Relaxed surfaces of Ni4Bi3 (Cmcm)

Miller indices refer to the conventional cell with roughly a = 12.4 Å, b = 7.2 Å, c = 5.3 Å. A slab's termination, or an adsorbate's site, needn't be the most stable one. Unless it was free, the lattice is the bulk crystal's, which may come from another functional.

A (201) slab (36 Bi and 48 Ni atoms), relaxed in r2SCAN+rVV10 with the first 32 atoms held:
84
Lattice="7.223 0 0 0 16.4708 0 0 0 26.6575" pbc="T T F"
Bi 2.282 4.333 11.296
Ni 4.927 4.333 11.296
Ni 1.315 12.568 11.296
Bi 5.893 12.568 11.296
Ni 3.612 1.99 11.538
Ni 0 10.225 11.538
Bi 1.099 7.788 11.861
Bi 4.71 16.023 11.861
Ni 0 5.2 12.312
Ni 3.612 13.435 12.312
Bi 6.124 2.611 12.764
Bi 2.513 10.847 12.764
Ni 0 0.174 13.086
Ni 3.612 8.409 13.086
Ni 2.296 6.066 13.329
Bi 4.941 6.066 13.329
Bi 1.33 14.301 13.329
Ni 5.908 14.301 13.329
Ni 3.612 3.723 13.571
Ni 0 11.958 13.571
Bi 2.513 1.286 13.894
Bi 6.124 9.521 13.894
Ni 0 6.933 14.345
Ni 3.612 15.168 14.345
Bi 1.099 4.344 14.797
Bi 4.71 12.58 14.797
Ni 0 1.907 15.119
Ni 3.612 10.143 15.119
Bi 2.282 7.799 15.362
Ni 4.927 7.799 15.362
Ni 1.315 16.035 15.362
Bi 5.893 16.035 15.362
Bi 2.131 0.683 7.382
Bi 6.484 15.445 7.614
Bi 1.067 4.202 7.768
Bi 4.702 12.327 7.777
Ni 0.063 1.804 8.491
Bi 2.461 7.63 8.473
Ni 3.52 10.053 8.797
Ni 3.284 5.035 9.046
Ni 7.005 13.233 9.033
Bi 4.891 2.664 9.053
Bi 1.15 10.863 9.07
Ni 2.359 2.546 9.272
Bi 5.69 6.071 9.316
Ni 5.874 10.775 9.404
Bi 2.177 14.268 9.417
Ni 3.383 0.191 9.641
Ni 4.799 14.412 9.566
Ni 5.852 0.232 9.661
Ni 7.177 8.444 9.668
Ni 0.962 6.054 9.842
Ni 3.58 12.036 10.236
Ni 7.187 3.657 10.258
Bi 1.048 0.851 10.749
Bi 4.764 8.943 10.725
Ni 3.488 6.705 11.041
Ni 7.161 14.937 11.03
Ni 3.55 5.431 15.628
Ni 7.099 13.663 15.616
Bi 4.66 3.045 15.909
Bi 1.152 11.425 15.933
Ni 3.575 0.24 16.399
Ni 7.192 8.332 16.422
Ni 4.574 14.313 16.816
Ni 2.241 3.665 16.996
Ni 6.994 3.706 17.017
Ni 3.565 11.923 16.989
Ni 1.188 5.956 17.091
Bi 5.788 6.099 17.24
Ni 2.262 9.593 17.253
Bi 2.078 14.297 17.342
Ni 5.971 1.351 17.385
Bi 1.279 1.233 17.604
Ni 3.394 7.135 17.625
Bi 4.762 9.504 17.588
Ni 6.895 15.332 17.611
Ni 7.132 10.314 17.861
Ni 3.675 2.093 18.166
Bi 6.073 12.738 18.184
Bi 1.09 8.041 18.88
Bi 4.678 16.166 18.89
Bi 2.873 4.923 19.043
Bi 5.742 3.214 19.276

A (201) slab (18 Bi and 24 Ni atoms), relaxed in r2SCAN+rVV10 with the first 16 atoms held:
42
Lattice="7.223 0 0 -3.6115 8.2354 0 0 0 26.335" pbc="T T F"
Bi 1.099 4.344 10.973
Ni 0 1.907 11.296
Ni -2.296 7.799 11.538
Bi 2.282 7.799 11.538
Ni 3.612 5.456 11.781
Bi 4.71 3.019 12.104
Ni 3.612 0.43 12.555
Bi -1.099 6.078 13.006
Ni 0 3.64 13.329
Bi 1.33 1.297 13.571
Ni 5.908 1.297 13.571
Ni 3.612 7.189 13.814
Bi 2.513 4.752 14.136
Ni 3.612 2.164 14.588
Bi 1.099 7.811 15.039
Ni 0 5.374 15.362
Bi 2.378 4.034 7.353
Ni 3.402 6.407 7.524
Ni 4.912 4.273 7.868
Bi 1.11 7.652 7.865
Ni 4.032 1.985 8.219
Bi -0.674 2.502 8.585
Ni 0.137 5.111 8.644
Ni -0.048 0.139 9.308
Bi -2.192 6.144 9.462
Ni 2.278 6.098 9.581
Ni 3.436 3.776 9.861
Bi 2.473 1.225 10.014
Ni 0.021 6.917 10.632
Bi 5.842 3.07 15.552
Ni 1.317 3.02 15.692
Ni -0.125 0.711 15.792
Bi -2.48 6.728 16.206
Ni 3.542 3.738 16.616
Ni -0.051 7.191 17.19
Ni -1.398 4.841 17.444
Bi 2.366 1.398 17.478
Ni -0.259 2.38 17.755
Bi 1.104 4.76 17.863
Ni 3.477 5.656 18.14
Bi 2.343 8.165 18.193
Bi 4.663 3.302 19.054

A (111) slab (36 Bi and 48 Ni atoms), relaxed in r2SCAN+rVV10 with the first 30 atoms held:
84
Lattice="8.9843 0 0 -3.1774 13.2495 0 0 0 26.6504" pbc="T T F"
Ni 6.081 5.232 11.293
Ni 0 11.857 11.293
Bi 1.5 0.884 11.629
Ni 3.44 5.138 11.569
Bi 4.403 7.509 11.629
Ni -2.641 11.762 11.569
Ni 7.67 0.443 11.923
Ni 1.589 7.068 11.923
Bi 4.855 0.611 12.425
Bi -1.226 7.236 12.425
Ni 3.177 2.7 12.696
Ni 6.081 9.325 12.696
Bi 1.314 4.628 13.057
Bi 4.218 11.252 13.057
Ni 7.67 4.536 13.325
Ni 1.589 11.161 13.325
Bi 5.041 4.444 13.593
Bi -1.04 11.069 13.593
Ni 3.177 6.372 13.954
Ni -2.903 12.996 13.954
Bi 7.581 1.836 14.226
Bi 1.5 8.461 14.226
Ni 4.766 2.004 14.728
Ni -1.315 8.629 14.728
Bi 1.951 1.563 15.021
Bi 4.855 8.188 15.021
Ni 2.914 3.934 15.081
Ni 5.818 10.559 15.081
Ni 0.274 3.84 15.357
Ni 3.177 10.464 15.357
Bi -1.042 8.102 7.587
Bi 7.108 1.793 7.666
Bi 6.352 4.953 7.791
Bi 0.79 11.659 8.125
Bi 1.727 1.778 8.298
Bi 4.587 8.298 8.349
Bi 5.253 11.753 8.454
Ni -0.504 5.872 8.628
Ni 2.98 12.86 8.677
Ni -0.259 3.502 8.892
Ni 2.991 10.45 8.95
Bi 1.902 5.828 9.345
Ni 4.525 5.837 9.442
Ni -1.418 12.577 9.385
Ni 8.601 0.86 9.668
Ni 6.596 7.087 9.707
Ni 3.963 0.381 9.794
Bi 4.23 3.186 9.988
Ni 0.013 7.769 10.092
Ni 6.118 1.332 10.189
Bi -1.616 9.868 10.185
Ni 1.594 3.399 10.585
Ni 4.73 9.975 10.584
Bi 1.665 9.61 10.944
Ni 2.725 12.025 10.923
Ni -0.206 5.34 10.964
Bi 7.635 3.074 11.125
Bi 1.623 12.623 15.525
Ni 6.533 3.672 15.727
Bi -1.391 6.087 15.707
Ni 0.48 10.357 15.687
Ni 4.528 5.721 16.066
Ni -1.32 12.298 16.066
Ni 6.318 1.115 16.461
Bi 1.89 5.829 16.465
Ni 0.261 7.928 16.559
Bi 5.029 12.511 16.662
Ni 8.473 2.066 16.856
Ni 2.662 8.609 16.943
Ni 3.834 1.587 16.982
Ni 4.733 9.86 17.209
Ni 1.692 3.119 17.265
Bi -1.629 9.868 17.306
Ni 6.268 5.246 17.7
Ni 0.533 12.194 17.758
Ni 6.278 2.837 17.973
Ni 0.778 9.824 18.023
Bi 4.005 3.943 18.197
Bi 4.671 7.399 18.301
Bi 1.725 0.669 18.353
Bi -0.516 4.038 18.526
Bi 2.906 10.744 18.859
Bi 5.327 0.654 18.985
Bi 1.316 7.594 19.064

A (021) slab (48 Bi and 64 Ni atoms), relaxed in r2SCAN+rVV10:
112
Lattice="12.5339 0 0 0 12.898 0 0 0 26.4283" pbc="T T F"
Ni 6.267 9 7.682
Ni 0 6.83 8.001
Bi 6.267 3.075 8.078
Bi 6.267 6.364 8.244
Bi 2.331 6.037 8.302
Bi 10.203 6.037 8.302
Bi 3.983 12.495 8.271
Bi 8.551 12.495 8.271
Bi 0 12.609 8.307
Ni 6.267 0.63 8.477
Bi 2.188 2.706 8.466
Bi 10.346 2.706 8.466
Ni 0 4.522 8.796
Bi 3.941 9.121 8.797
Bi 8.593 9.121 8.797
Bi 0 9.189 8.909
Ni 6.267 11.069 8.911
Ni 4.232 4.476 8.976
Ni 8.302 4.476 8.976
Ni 2.059 10.933 9.138
Ni 10.475 10.933 9.138
Ni 4.426 1.953 9.794
Ni 8.108 1.953 9.794
Ni 0 2.073 9.763
Ni 6.267 8.549 10.024
Ni 2.007 0.365 10.053
Ni 10.527 0.365 10.053
Ni 4.288 6.771 10.118
Ni 8.246 6.771 10.118
Ni 6.267 4.863 10.436
Ni 0 6.781 10.362
Ni 0 11.26 10.588
Ni 6.267 0.297 10.682
Bi 0 4.29 11.276
Ni 2 2.449 11.429
Ni 10.534 2.449 11.429
Bi 6.267 10.73 11.447
Bi 4.069 4.058 11.509
Bi 8.465 4.058 11.509
Ni 6.267 2.469 11.718
Ni 0 8.919 11.693
Bi 2.252 10.493 11.659
Bi 10.282 10.493 11.659
Bi 2.264 7.105 11.801
Bi 10.27 7.105 11.801
Ni 4.308 8.858 11.758
Ni 8.226 8.858 11.758
Bi 3.916 0.543 11.974
Bi 8.618 0.543 11.974
Bi 0 0.56 11.953
Bi 6.267 6.973 12.049
Ni 0 6.507 12.896
Ni 6.267 0.078 13.106
Ni 1.967 4.615 13.112
Ni 10.567 4.615 13.112
Ni 6.267 4.602 13.199
Ni 0 11.081 13.229
Ni 0 2.708 13.322
Ni 4.3 11.069 13.316
Ni 8.234 11.069 13.316
Ni 6.267 9.177 13.532
Bi 0 8.71 14.379
Bi 2.351 2.243 14.454
Bi 6.267 2.225 14.475
Bi 10.183 2.243 14.454
Bi 4.003 8.579 14.628
Bi 8.531 8.579 14.628
Ni 0 0.317 14.711
Ni 1.959 6.826 14.671
Ni 6.267 6.765 14.736
Ni 10.575 6.826 14.671
Bi 4.015 5.19 14.769
Bi 8.519 5.19 14.769
Bi 2.198 11.625 14.919
Bi 10.336 11.625 14.919
Ni 4.267 0.337 14.999
Ni 8.267 0.337 14.999
Bi 0 4.953 14.981
Bi 6.267 11.393 15.152
Ni 0 2.489 15.747
Ni 6.267 4.424 15.84
Ni 0 10.821 15.992
Ni 6.267 8.903 16.066
Ni 1.979 8.912 16.311
Ni 10.555 8.912 16.311
Ni 4.26 2.421 16.375
Ni 8.274 2.421 16.375
Ni 0 7.135 16.404
Ni 1.841 0.833 16.634
Ni 10.693 0.833 16.634
Ni 6.267 0.712 16.666
Ni 4.208 4.751 17.29
Ni 8.326 4.751 17.29
Ni 0 4.615 17.517
Bi 6.267 6.495 17.519
Ni 2.035 11.208 17.452
Ni 10.499 11.208 17.452
Bi 2.326 6.562 17.632
Bi 10.208 6.562 17.632
Ni 6.267 11.162 17.632
Bi 4.079 0.08 17.962
Bi 8.455 0.08 17.962
Ni 0 2.155 17.951
Bi 6.267 3.074 18.121
Bi 3.936 9.646 18.127
Bi 8.598 9.646 18.127
Bi 2.284 3.189 18.157
Bi 10.25 3.189 18.157
Bi 0 9.32 18.184
Ni 6.267 8.854 18.427
Bi 0 12.608 18.35
Ni 0 6.684 18.746
